Relaxed structures: OsTi on amorphous SiO2

The learned potential PET-MAD made the oxide and the electrode by melting and quenching. DFT then relaxed the atoms toward forces of 0.1 eV/Å.

A periodic stack of oxide and electrode (O68Os38Si34Ti38), relaxed in r2SCAN:
178
Lattice="10.5 0 0 0 10.5 0 0 0 25.8587" pbc="T T T"
O 3.761 1.915 0.085
O 3.532 7.701 0.126
O 4.912 10.081 0.099
Si 1.929 7.404 0.191
O 1.47 5.847 0.335
O 8.072 3.389 0.457
O 6.13 7.818 0.497
O 8.497 9.077 0.498
Si 4.718 8.606 0.748
Si 2.599 2.621 0.919
O 6.221 1.607 1.168
Si 7.492 8.121 1.326
O 1.381 8.387 1.354
Si 7.589 2.353 1.624
O 1.807 1.5 1.754
O 8.285 6.747 1.76
O 8.783 1.291 1.928
O 3.255 3.684 1.954
O 4.479 8.751 2.361
O 7.013 8.662 2.791
O 10.186 9.603 2.844
Si 1.184 8.916 2.888
O 7.192 3.125 3.028
Si 9.479 0.534 3.205
Si 1.718 1.224 3.343
Si 8.412 6.478 3.338
Si 5.569 8.992 3.549
O 2.112 10.145 3.473
Si 3.291 3.733 3.574
O 0.186 1.451 3.812
O 9.381 5.219 3.846
O 1.575 7.614 3.777
O 5.795 0.032 3.967
O 2.531 5.079 4.029
O 2.611 2.341 4.118
O 4.823 3.732 4.078
O 7.009 6.248 4.15
O 8.37 0.443 4.335
O 9.264 7.528 4.309
Si 6.316 3.237 4.38
Si 2.111 6.455 4.792
O 5.195 8.298 4.937
Si 6.939 0.405 5.07
Si 9.779 6.199 5.139
O 6.41 1.937 5.366
O 6.87 4.183 5.606
Si 7.056 5.792 5.729
O 0.765 6.088 5.677
O 3.29 6.916 5.735
O 8.628 5.972 6.319
Si 4.578 7.75 6.407
O 7.115 10.11 6.421
O 5.776 6.403 6.486
Ti 0.535 2.512 7.432
Ti 6.598 2.854 7.464
Ti 7.997 0.166 8.052
Ti 4.859 5.649 8.263
Ti 9.525 5.011 8.448
Os 4.865 0.745 8.613
Ti 2.232 9.811 8.601
Os 10.434 0.408 8.732
Os 8.804 2.502 8.678
Os 4.178 8.2 8.783
Os 2.367 1.865 8.912
Os 2.068 4.46 8.887
Os 2.075 6.914 9.03
Os 7.043 4.543 9.146
Os 4.479 3.473 9.393
Ti 10.156 8.416 9.403
Ti 6.215 9.489 9.803
Ti 6.481 1.83 10.127
Os 8.534 6.508 10.169
Ti 0.452 2.7 10.286
Os 5.933 6.655 10.298
Os 8.538 0.227 10.762
Ti 3.743 0.605 10.812
Ti 0.474 5.825 10.83
Os 0.969 0.111 11.048
Ti 8.676 3.691 11.084
Ti 3.491 5.972 11.085
Os 2.676 3.636 11.243
Ti 2.065 8.415 11.234
Os 6.195 4.269 11.575
Os 4.645 8.511 11.638
Os 9.926 8.416 11.867
Ti 7.395 8.228 11.964
Os 5.957 0.104 12.304
Os 9.86 1.622 12.69
Os 0.309 4.164 12.732
Ti 8.576 5.837 12.72
Os 1.945 1.869 12.785
Ti 4.615 2.645 12.78
Ti 7.321 2.088 12.898
Os 5.627 6.387 12.967
Os 0.941 6.767 13.231
Os 3.516 10.325 13.284
Os 8.215 10.104 13.437
Os 3.252 7.603 13.61
Ti 2.631 4.776 13.841
Ti 0.981 9.796 13.83
Os 6.177 4.162 14.324
Ti 9.378 8.027 14.404
Ti 5.859 8.576 14.483
Ti 8.657 3.604 14.594
Ti 0.796 2.777 14.822
Ti 5.797 0.844 14.94
Os 7.463 6.458 15.007
Ti 9.292 0.894 15.244
Os 3.197 1.786 15.156
Os 10.254 5.384 15.166
Ti 4.507 6.221 15.441
Ti 3.242 9.561 15.674
Ti 1.568 7.074 15.815
Ti 4.8 3.329 16.206
Os 7.72 9.405 16.226
Os 2.218 4.35 16.445
Os 0.28 9.54 16.385
Os 7.5 2.075 16.462
Os 1.288 1.284 16.727
Os 8.083 4.654 16.819
Os 9.462 7.364 16.88
Ti 9.883 2.967 17.149
Ti 6.684 7.241 17.22
Ti 5.634 10.051 17.344
Os 4.062 8.009 17.521
Ti 0.001 5.512 17.797
Ti 8.828 0.2 17.971
Ti 3.336 5.652 18.009
Ti 1.76 8.898 18.206
O 2.077 10.23 19.563
Si 4.508 8.557 19.768
O 7.588 0.56 19.915
O 2.842 2.358 19.934
O 4.306 4.7 19.898
O 5.297 10.149 19.987
O 9.685 9.65 20.078
O 5.432 2.352 20.307
O 5.42 7.187 20.326
Si 2.388 0.928 20.565
Si 6.101 0.928 20.62
Si 4.064 3.188 20.586
Si 8.283 9.972 20.934
Si 4.912 5.84 21.005
O 3.617 8.642 21.218
O 0.958 1.052 21.369
Si 0.059 10.226 21.404
O 7.296 8.813 21.452
O 3.53 0.641 21.73
O 6.081 5.062 21.879
O 3.624 6.01 22.014
O 9.146 0.147 22.148
O 3.67 3.45 22.146
O 6.694 1.054 22.165
O 0.669 8.959 22.204
Si 3.771 9.682 22.44
Si 6.606 8.543 22.933
Si 3.437 4.78 23.072
O 5.28 9.499 23.075
O 6.032 7.104 23.301
Si 6.111 5.508 23.477
O 2.646 9.655 23.645
Si 7.173 1.535 23.661
O 8.095 2.873 23.66
O 1.993 4.824 23.786
Si 1.121 9.072 23.765
O 7.9 8.684 23.894
O 4.711 4.922 24.106
O 5.768 1.708 24.444
O 7.386 5.161 24.403
O 10.364 9.801 24.544
O 1.286 7.705 24.588
O 8.021 0.576 24.664
Si 8.426 3.974 24.826
O 9.965 4.538 24.802
Si 8.761 9.662 24.852
Si 1.068 4.665 25.128
O 1.519 3.281 25.801
Si 5.182 1.181 25.854

A periodic stack of oxide and electrode (O68Os38Si34Ti38), relaxed in r2SCAN:
178
Lattice="10.5 0 0 0 10.5 0 0 0 26.1376" pbc="T T T"
O 3.659 0.753 0.207
O 1.422 6.162 0.284
O 2.706 3.89 0.761
O 5.41 9.396 0.874
O 10.129 7.933 1.166
Si 6.606 8.41 1.247
O 7.929 9.347 1.209
Si 4.187 10.28 1.362
Si 0.584 6.697 1.562
O 3.017 9.191 1.633
O 10.207 10.478 1.832
Si 9.339 9.12 1.933
O 10.136 5.478 2.078
O 1.777 1.681 2.17
Si 2.513 3.16 2.226
O 9.932 2.711 2.259
O 4.79 0.629 2.605
Si 0.224 1.312 2.562
O 1.576 7.263 2.73
O 6.393 7.665 2.675
Si 10.386 4.129 2.936
O 3.907 2.999 3.039
Si 2.732 8.369 2.993
O 1.508 4.067 3.131
O 8.928 8.694 3.442
O 4.018 7.636 3.604
Si 4.719 1.769 3.747
O 2.327 9.593 3.981
O 10.493 0.967 4.149
Si 5.564 7.781 4.124
O 6.152 2.359 4.321
O 9.586 4.198 4.311
O 5.854 9.254 4.798
O 3.903 1.075 4.977
Si 9.085 8.223 4.97
O 9.027 6.618 5.089
O 5.868 6.722 5.287
Si 3.012 10.25 5.296
O 0.001 8.941 5.359
Si 0.183 0.058 5.455
Si 9.042 5.052 5.559
Si 6.816 2.861 5.734
O 7.533 4.368 5.842
O 1.683 0.349 6.052
O 8.047 8.855 6.069
O 3.527 9.1 6.241
Si 6.393 9.605 6.38
O 7.935 1.936 6.472
O 9.891 0.517 6.775
O 5.612 2.88 6.838
O 10.068 4.892 6.79
Ti 5.786 6.791 7.26
Ti 2.308 5.762 7.56
Ti 3.817 3.294 7.811
Si 8.958 1.565 7.868
Ti 6.281 1.169 8.048
Ti 3.502 8.527 8.035
Ti 1.098 0.667 8.063
Os 1.008 3.138 8.116
Ti 8.382 8.52 8.138
Ti 6.857 4.244 8.329
Ti 9.969 5.862 8.495
Os 5.925 9.023 8.73
Os 4.426 5.441 8.841
Os 7.306 6.52 9.302
Os 1.814 7.122 9.495
Os 8.417 10.43 9.641
Ti 1.984 4.465 9.936
Os 7.612 2.514 9.976
Os 4.876 2.904 9.984
Ti 2.689 1.703 10.093
Ti 10.272 2.309 10.062
Os 0.382 9.977 10.087
Os 3.219 9.783 10.153
Os 9.724 7.637 10.254
Os 9.188 4.704 10.351
Ti 4.599 7.418 10.429
Ti 5.733 0.405 10.673
Ti 6.352 4.888 11.144
Ti 7.074 8.547 11.261
Ti 2.008 8.482 11.926
Os 1.293 0.812 12.025
Ti 8.635 0.903 12.028
Os 2.86 5.962 12.046
Ti 0.318 6.123 12.03
Os 1.008 3.451 12.066
Os 8.097 6.455 12.172
Os 6.436 2.425 12.293
Ti 4.02 3.651 12.32
Ti 3.877 0.794 12.634
Os 4.552 8.84 12.566
Ti 9.633 8.725 12.655
Ti 9.076 3.913 12.819
Os 5.414 6.464 12.947
Os 6.552 10.393 13.299
Os 2.105 9.902 14.074
Ti 0.184 1.777 14.226
Os 2.618 2.389 14.188
Os 8.006 1.967 14.326
Ti 6.656 4.713 14.311
Os 3.165 7.356 14.253
Ti 7.134 7.992 14.327
Ti 1.33 4.815 14.356
Os 9.353 6.215 14.444
Os 3.944 4.812 14.51
Os 9.161 10.072 14.59
Ti 5.277 2.104 14.796
Ti 0.766 7.765 14.998
Ti 4.702 9.672 15.169
Os 9.313 3.825 15.489
Os 5.101 6.814 15.83
Os 6.915 0.164 16.012
Os 2.978 0.748 16.221
Os 0.637 10.16 16.342
Os 7.681 5.859 16.405
Os 3.745 3.23 16.462
Ti 9.008 8.275 16.476
Os 6.856 3.016 16.584
Os 2.8 8.566 16.57
Ti 0.949 3.031 16.665
Ti 2.683 5.963 16.702
Ti 9.186 1.165 16.829
Os 6.583 8.378 16.905
Os 0.102 5.749 17.001
Ti 5.164 1.018 17.576
Ti 5.529 4.967 17.556
Ti 8.625 4.035 17.966
Ti 0.921 8.106 17.992
O 10.378 2.219 18.227
Si 0.48 5.165 19.167
O 2.33 1.983 19.578
Si 0.712 2.21 19.624
O 5.866 5.696 19.745
O 4.845 1.014 19.801
O 8.312 4.353 19.826
O 0.62 3.758 20.093
O 10.385 8.657 20.152
Si 3.728 2.227 20.296
O 4.359 3.696 20.423
O 0.116 0.948 20.462
Si 7.424 5.476 20.486
O 0.439 6.157 20.509
O 8.318 6.828 20.734
Si 9.884 7.255 20.971
Si 5.127 4.962 21.085
Si 0.057 10.002 21.144
Si 4.784 0.372 21.369
O 4.027 9.456 21.57
O 3.733 1.565 21.807
O 6.6 4.872 21.81
O 1.41 9.723 22.014
O 9.171 9.889 22.024
O 4.079 5.653 22.088
O 6.177 0.439 22.18
O 10.067 7.59 22.568
Si 2.809 9.219 22.66
O 2.781 7.66 23.096
Si 9.137 8.756 23.234
O 10.361 1.795 23.361
Si 3.807 6.456 23.485
O 7.79 7.955 23.624
Si 6.324 0.545 23.817
O 5.225 7.096 23.95
O 3.171 10.067 23.988
O 7.803 1.112 24.225
O 5.059 1.448 24.308
Si 9.415 0.873 24.403
O 6.066 9.579 24.441
O 9.64 9.737 24.449
O 2.336 1.958 24.505
Si 6.434 8.001 24.53
Si 0.783 2.391 24.623
O 3.161 5.456 24.617
Si 3.562 0.94 24.752
O 0.917 3.98 24.955
O 10.256 1.574 25.664
Si 2.084 4.863 25.71
O 6.712 7.475 26.045

A periodic stack of oxide and electrode (O68Os38Si34Ti38), relaxed in r2SCAN:
178
Lattice="10.5 0 0 0 10.5 0 0 0 26.7945" pbc="T T T"
O 1.048 2.42 0.323
O 1.692 5.977 0.486
Si 1.965 9.945 0.531
Si 0.735 7.28 0.684
O 4.152 4.957 0.925
Si 4.183 3.323 1.102
O 1.669 8.503 1.164
O 6.485 8.778 1.406
O 2.193 0.509 1.717
Si 1.628 2.029 1.798
O 5.475 2.632 1.824
O 10.08 7.146 1.803
O 2.903 2.983 2.051
O 7.213 0.618 2.519
Si 7.027 9.496 2.749
O 0.474 2.118 2.934
Si 6.317 1.898 3.01
O 8.476 8.813 3.212
Si 9.638 7.635 3.276
O 7.198 3.064 3.73
O 5.732 9.325 3.737
O 8.955 6.336 3.958
O 0.549 7.847 4.147
O 5.437 1.287 4.24
O 0.116 4.209 4.399
O 3.187 0.254 4.542
Si 0.151 2.576 4.461
Si 4.781 10.319 4.631
O 4.726 4.473 4.85
Si 9.627 5.325 5.005
O 9.171 2.158 5.074
Si 7.837 3.111 5.221
O 2.464 5.882 5.186
O 1.331 1.993 5.38
Si 1.385 7.139 5.397
O 8.366 4.576 5.692
Si 2.638 1.143 5.822
Si 3.966 5.626 5.788
O 0.051 6.262 6.041
Si 4.923 3.369 6.074
O 4.783 9.604 6.079
O 3.852 2.202 6.191
O 4.579 7.032 6.221
O 2.264 8.22 6.184
O 6.515 2.833 6.265
Si 3.861 8.433 6.906
O 2.37 0.289 7.15
O 4.362 4.58 7.139
Ti 9.835 6.111 8.039
Ti 7.026 1.906 8.412
Ti 0.973 10.374 8.477
Ti 8.515 9.831 8.693
Os 9.683 1.67 8.994
Ti 5.331 4.99 9.018
Ti 3.875 10.186 9.051
Os 0.09 4.084 9.174
Os 7.459 6.292 9.315
Os 10.204 8.027 9.42
Os 7.986 3.724 9.623
Ti 2.462 3.514 9.656
Ti 1.805 6.506 9.783
Os 6.217 10.332 10.108
Os 1.993 1.101 10.429
Os 2.147 8.857 10.744
Ti 5.582 2.611 10.818
Ti 9.466 5.596 10.831
Ti 4.558 7.742 10.774
Ti 7.811 8.331 10.775
Ti 8.149 1.14 10.947
Os 10.245 10.188 10.903
Os 4.072 5.066 11.175
Ti 0.041 2.601 11.393
Ti 6.62 5.563 11.508
Os 4.141 0.158 11.583
Os 1.371 4.806 11.669
Os 10.407 7.627 12.034
Ti 3.132 2.438 12.245
Os 7.858 3.408 12.289
Ti 2.24 6.991 12.644
Os 6.563 1.107 12.885
Ti 1.377 0.076 13.035
Ti 9.011 9.656 12.985
Os 7.981 7.058 13.086
Ti 6.194 9.041 13.053
Os 5.319 3.601 13.238
Os 3.603 8.902 13.281
Ti 9.669 4.884 13.581
Ti 5.031 6.576 13.638
Os 1.068 3.15 13.722
Os 3.076 4.806 13.696
Ti 9.281 1.809 13.918
Os 7.191 4.917 14.349
Ti 4.609 0.634 14.41
Ti 0.096 7.558 14.698
Os 10.224 10.035 15.149
Os 7.465 10.259 15.102
Os 3.339 2.669 15.211
Os 2.958 6.886 15.3
Ti 7.049 2.404 15.431
Os 2.225 9.393 15.379
Ti 7.378 7.568 15.463
Os 4.974 8.791 15.601
Ti 1.115 1.604 15.805
Os 9.48 3.489 15.801
Ti 4.754 4.6 15.859
Ti 1.461 4.754 15.926
Os 9.608 5.981 16.746
Os 3.427 0.431 16.877
Os 7.239 4.801 16.897
Os 8.902 0.935 17.025
Os 9.04 8.628 16.992
Os 5.235 2.353 17.105
Os 5.404 6.803 17.122
Os 1.153 7.527 17.114
Ti 6.48 10.05 17.253
Os 3.143 5.668 17.75
Ti 3.484 8.499 17.783
Ti 0.856 10.002 17.78
Os 0.472 2.653 17.9
Ti 2.949 3.121 17.876
Ti 7.596 7.079 18.252
Ti 8.494 3.398 18.398
Ti 0.681 5.081 18.582
Ti 5.641 4.315 18.67
Si 9.701 1.071 19.237
O 6.939 3.301 19.871
O 9.745 4.209 19.915
O 0.262 10.284 19.857
O 8.77 1.534 20.577
O 6.205 0.841 20.809
Si 7.266 2.095 20.893
O 1.197 5.348 21.012
O 0.473 7.881 21.026
Si 10.488 4.218 21.32
Si 0.545 9.491 21.251
Si 1.353 6.764 21.811
O 4.623 9.382 21.789
O 2.874 7.325 21.916
O 2 9.777 21.957
O 0.708 2.955 22.103
Si 5.861 10.382 22.077
O 9.867 9.931 22.234
O 7.153 2.652 22.439
O 9.483 4.866 22.429
Si 3.247 8.83 22.441
O 7.197 9.505 22.402
Si 8.612 9.67 23.177
O 5.487 0.865 23.332
O 0.753 6.539 23.316
Si 6.178 2.31 23.692
Si 1.119 2.863 23.684
Si 10.188 5.387 23.791
O 2.708 2.798 23.929
O 5.115 3.487 23.996
O 8.9 8.349 24.038
O 3.444 8.73 24.045
O 8.521 0.442 24.142
O 0.514 4.168 24.441
O 0.56 1.598 24.505
O 9.091 5.907 24.835
Si 3.783 3.486 24.914
O 6.924 2.172 25.125
O 3.249 4.971 25.276
Si 9.086 7.439 25.342
Si 8 1.056 25.529
Si 3.995 8.664 25.557
O 5.593 8.858 25.606
Si 0.256 1.448 26.085
O 0.003 7.663 26.09
O 9.199 1.753 26.336
O 3.736 7.265 26.317
O 7.853 7.707 26.329
O 4.036 2.742 26.363
O 3.278 9.849 26.393
O 0.668 10.428 26.472
O 7.479 10.37 26.466
Si 6.83 8.913 26.635
Si 3.202 5.794 26.672

A periodic stack of oxide and electrode (O68Os38Si34Ti38), relaxed in r2SCAN:
178
Lattice="10.5 0 0 0 10.5 0 0 0 26.0217" pbc="T T T"
Si 1.188 2.677 0.156
Si 7.212 4.495 0.312
O 5.888 5.422 0.374
O 3.047 9.05 0.351
Si 4.37 5.793 0.825
O 10.381 3.264 0.934
O 6.934 3.055 1.002
O 8.466 5.148 1.096
O 2.44 2.631 1.156
O 7.971 9.194 1.334
Si 9.832 4.567 1.73
O 0.485 5.692 1.668
O 4.234 7.165 1.679
Si 3.151 8.355 1.836
O 3.88 4.675 1.874
O 4.819 2.273 2.273
Si 3.476 3.179 2.252
O 1.712 7.84 2.364
Si 6.344 2.759 2.458
Si 8.806 9.025 2.704
Si 0.509 6.873 2.781
O 9.555 7.594 2.77
O 9.989 10.121 2.828
O 3.596 9.403 2.969
O 7.283 1.666 3.235
O 9.571 4.301 3.326
O 6.369 4.164 3.35
O 2.839 3.207 3.742
O 1.216 1.216 3.849
O 7.782 9.312 3.936
O 0.672 6.135 4.235
Si 0.078 0.126 4.253
O 4.893 0.599 4.385
Si 4.222 9.619 4.433
Si 8.005 1.696 4.7
Si 1.778 2.472 4.691
Si 10.285 4.843 4.703
O 5.375 8.486 4.657
O 9.427 1.076 4.918
Si 6.566 3.987 4.946
O 7.993 3.24 5.146
Si 6.944 8.567 5.107
O 0.699 3.586 5.226
O 7.694 7.155 5.276
O 0.436 9.491 5.307
O 5.343 3.018 5.417
Si 5.393 1.428 5.666
O 3.175 9.716 5.682
O 6.99 1.059 5.834
O 9.346 5.31 5.982
O 2.294 1.808 6.096
O 6.625 5.118 6.085
Si 7.945 6.2 6.592
O 6.92 9.213 6.594
Si 3.015 0.383 6.911
O 4.578 0.968 6.947
Ti 0.776 8.942 7.141
Ti 0.93 2.052 7.744
Ti 7.505 0.339 7.897
Ti 6.021 8.206 8.041
Ti 6.426 4.37 8.062
Ti 9.777 4.916 8.1
Os 9.633 7.792 8.544
Os 8.984 2.528 8.624
Os 4.294 6.306 8.722
Os 1.478 6.641 8.675
Os 1.877 0.097 8.921
Os 3.673 3.851 8.925
Os 7.544 6.319 9.009
Os 9.639 10.172 9.046
Ti 3.217 8.487 9.131
Os 5.847 2.393 9.324
Os 1.185 3.896 9.349
Os 5.501 10.1 9.35
Ti 0.027 1.724 10.486
Os 7.806 0.929 10.556
Ti 8.111 3.818 10.569
Os 9.939 5.884 10.569
Ti 0.63 8.225 10.553
Ti 7.783 8.904 10.555
Os 5.431 4.613 10.74
Ti 5.212 7.356 10.656
Ti 2.994 2.377 10.8
Ti 2.658 5.725 10.783
Os 2.235 10.454 11.415
Os 7.346 6.282 11.666
Ti 5.098 10.24 11.708
Os 6.049 2.33 11.938
Os 0.651 3.79 11.921
Os 9.88 10.248 11.921
Os 8.895 2.318 12.597
Ti 3.267 8.33 12.649
Os 9.146 5.016 12.91
Os 4.29 6.001 12.854
Os 1.081 6.377 12.861
Os 7.392 10.416 12.945
Os 3.91 1.627 13.035
Ti 9.132 8.011 12.992
Ti 6.29 8.077 13.06
Ti 1.183 1.48 13.262
Ti 2.784 3.911 13.352
Ti 6.448 4.346 13.373
Os 0.995 8.883 13.466
Os 5.03 9.833 14.523
Ti 9.256 0.539 14.646
Ti 6.401 1.581 14.642
Os 8.08 6.429 14.726
Ti 0.28 4.673 14.813
Os 8.562 3.319 14.977
Ti 2.664 6.482 14.969
Ti 5.594 6.513 15.059
Os 4.672 4.055 15.198
Os 2.664 9.155 15.315
Ti 3.387 1.437 15.409
Ti 7.284 9.144 15.522
Ti 10.338 7.869 15.692
Os 0.974 0.428 16.067
Os 2.05 3.634 16.256
Os 7.641 1.041 16.749
Ti 10.043 2.596 16.74
Ti 6.823 3.943 16.652
Os 4.628 8.041 16.657
Os 9.253 5.543 16.803
Ti 5.345 0.003 17.201
Os 4.462 2.421 17.325
Ti 4.339 5.565 17.276
Ti 7.232 6.729 17.418
Ti 9.457 10.058 17.387
Ti 2.211 8.352 17.557
Ti 1.429 5.33 17.891
Ti 2.1 1.511 18.044
Os 10.432 7.416 17.996
O 6.132 5.295 18.387
Si 3.465 3.876 18.974
O 1.191 1.811 19.722
O 1.895 4.295 19.702
Si 6.049 4.688 19.926
O 7.216 3.546 19.978
O 4.561 4.141 20.238
O 9.858 3.682 20.378
Si 0.922 3.196 20.481
Si 8.451 3.055 20.896
O 8.698 1.448 21.017
O 6.319 5.918 20.953
O 8.283 7.632 21.057
O 10.22 9.721 21.062
Si 9.342 8.56 21.844
Si 7.114 6.892 21.941
Si 9.445 0.399 21.974
O 1.272 3.202 22.074
O 8.026 3.51 22.379
O 6.222 8.029 22.684
O 8.492 9.739 22.657
O 10.196 7.638 22.858
O 7.833 6.044 23.105
O 10.268 1.053 23.224
O 2.073 5.377 23.25
Si 1.06 4.118 23.389
Si 8.423 4.594 23.488
O 10.03 4.623 23.552
O 2.804 7.791 23.962
O 4.507 9.774 23.997
Si 5.843 8.78 24.066
Si 10.454 7.93 24.442
Si 2.292 6.36 24.504
O 0.664 9.392 24.505
Si 0.009 0.355 24.7
O 1.482 3.484 24.812
O 7.699 4.161 24.845
Si 3.719 8.686 24.944
O 6.96 9.542 24.896
O 0.826 6.751 25.108
O 5.095 7.771 25.131
O 9.075 8.039 25.278
O 9.127 0.202 25.514
O 3.291 5.77 25.624
O 0.977 1.177 25.658
Si 8.272 9.363 25.781

A periodic stack of oxide and electrode (O68Os38Si34Ti38), relaxed in r2SCAN:
178
Lattice="10.5 0 0 0 10.5 0 0 0 27.0441" pbc="T T T"
Si 0.588 6.15 0.059
O 1.2 1.885 0.158
Si 0.228 3.198 0.34
O 4.576 8.203 0.538
O 0.753 4.671 0.702
O 0.745 9.798 0.658
O 7.047 10.028 0.673
Si 5.363 5.223 1.192
O 0.267 7.238 1.209
O 9.56 2.84 1.427
O 6.646 6.284 1.376
O 3.972 5.944 1.595
Si 0.967 8.597 1.741
Si 3.948 7.561 1.873
O 2.497 8.207 2.053
Si 7.406 10.193 2.246
O 8.94 0.188 2.388
O 5.942 4.277 2.417
O 8.606 4.896 2.703
Si 7.111 5.414 2.703
O 6.344 0.736 2.903
Si 9.404 3.517 2.904
O 7.262 8.8 3.08
O 0.344 9.101 3.143
O 4.81 7.871 3.212
O 0.806 1.243 3.276
Si 10.187 0.049 3.438
O 0.4 3.851 3.396
Si 6.271 7.841 3.918
O 6.875 6.33 4
O 8.703 2.613 4.059
Si 1.066 2.6 4.191
O 2.587 3.049 4.335
Si 5.926 1.031 4.442
O 5 2.352 4.52
O 9.639 0.181 4.947
O 5.054 10.336 5.13
O 7.316 1.001 5.326
Si 9.188 1.709 5.408
Si 3.733 2.767 5.445
O 6.25 8.16 5.516
O 0.234 2.394 5.577
O 3.025 1.669 6.438
O 3.83 4.051 6.494
Si 5.376 9.365 6.451
O 6.045 2.385 6.865
O 8.691 1.863 7.001
Si 7.103 1.143 7.078
Ti 6.681 7.165 7.38
Ti 3.538 5.934 7.547
Ti 10.447 7.338 7.617
Ti 2.941 0.185 7.725
Ti 2.241 3.084 7.854
Ti 5.264 3.478 8.134
Os 4.315 8.36 8.256
Os 6.575 9.855 8.493
Os 1.64 8.665 8.685
Os 1.476 5.65 8.793
Ti 9.055 5.173 8.921
Ti 9.085 2.209 9.119
Os 8.254 7.66 9.14
Os 5.575 5.834 9.231
Ti 9.758 9.623 9.298
Os 1.23 0.83 9.591
Os 6.06 1.576 9.662
Os 0.698 3.423 9.732
Os 7.205 3.887 9.768
Os 3.542 2.059 9.949
Ti 3.497 4.495 10.145
Ti 4.137 10.021 10.12
Os 3.095 7.254 10.299
Ti 0.149 6.924 10.518
Os 5.883 7.975 10.515
Ti 7.234 10.107 11.093
Ti 1.377 9.431 11.165
Os 7.973 6.179 11.279
Ti 9.909 0.891 11.654
Os 7.816 2.115 11.687
Ti 9.57 4.057 11.66
Os 1.754 5.223 11.857
Os 5.223 1.792 12.006
Os 9.469 8.697 11.995
Os 1.34 2.546 12.08
Os 6.329 4.418 12.251
Ti 4.326 6.235 12.25
Os 4.125 8.823 12.385
Ti 3.062 0.744 12.491
Ti 6.796 7.773 12.946
Ti 1.945 7.735 12.98
Ti 3.532 3.57 13.069
Os 10.227 6.367 13.244
Ti 5.599 10.468 13.708
Os 8.069 10.457 13.655
Os 9.522 2.182 13.929
Ti 8.069 5.249 14.004
Ti 6.727 2.68 14.146
Ti 0.044 9.856 14.151
Ti 0.632 4.219 14.305
Os 5.219 5.237 14.356
Ti 1.606 1.665 14.544
Os 2.575 5.825 14.51
Os 8.722 7.959 14.612
Os 2.782 9.817 14.698
Ti 4.461 7.759 14.804
Os 4.318 1.808 14.95
Os 0.838 7.754 15.405
Ti 7.057 9.422 15.874
Os 8.791 0.756 16.125
Ti 8.76 3.271 16.128
Ti 3.361 3.741 16.074
Os 9.566 5.774 16.056
Os 6.798 6.736 16.074
Os 6.278 4.052 16.32
Os 0.779 2.787 16.458
Os 4.781 10.095 16.495
Os 0.668 10.378 16.535
Os 4.2 6.149 16.784
Ti 6.468 1.505 16.867
Ti 1.453 5.598 16.875
Ti 2.64 8.447 16.928
Ti 9.524 8.357 16.962
Ti 2.798 0.931 17.069
Ti 7.84 5.378 17.841
Ti 5.495 7.978 17.771
O 8.557 4.628 19.682
O 0.503 3.035 20.005
O 0.525 5.789 19.968
Si 10.173 4.409 20.231
O 1.742 0.618 20.983
O 1.768 8.245 21.021
Si 0.822 1.977 21.24
Si 1.222 6.682 21.208
Si 8.028 4.798 21.304
O 8.89 8.801 21.366
O 9.839 1.242 21.466
O 7.899 6.38 21.589
O 6.714 3.989 21.727
O 2.36 5.618 21.695
O 9.517 4.287 21.77
Si 1.659 9.699 21.84
Si 9.341 10.264 22.021
O 10.485 6.836 22.228
O 1.622 3.017 22.309
Si 8.976 7.419 22.258
O 4.152 3.751 22.528
Si 2.617 4.313 22.665
O 0.245 9.748 22.675
O 7.954 0.048 22.783
Si 5.704 3.47 22.926
O 2.727 9.834 23.05
O 6.039 1.889 23.197
Si 7.333 1.111 23.808
O 8.624 7.485 23.828
O 8.527 2.183 24.091
O 2.441 5.053 24.134
O 6.064 4.28 24.26
O 1.859 7.796 24.332
Si 2.28 9.379 24.555
Si 2.608 6.465 24.946
O 7.097 0.356 25.221
O 4.169 6.885 25.177
O 1.202 10.394 25.241
Si 8.633 7.051 25.396
O 3.568 9.424 25.521
O 6.074 8.604 25.568
Si 8.867 2.388 25.66
Si 6.687 4.504 25.731
O 7.509 5.9 25.652
O 10.088 3.406 25.894
O 10.001 6.36 25.921
Si 4.582 8.249 25.977
O 8.492 8.503 26.141
O 7.547 3.196 26.219
Si 7.233 9.541 26.193
O 9.479 0.956 26.279
O 2.042 6.373 26.448
Si 0.542 0.487 26.618
O 5.424 4.608 26.758
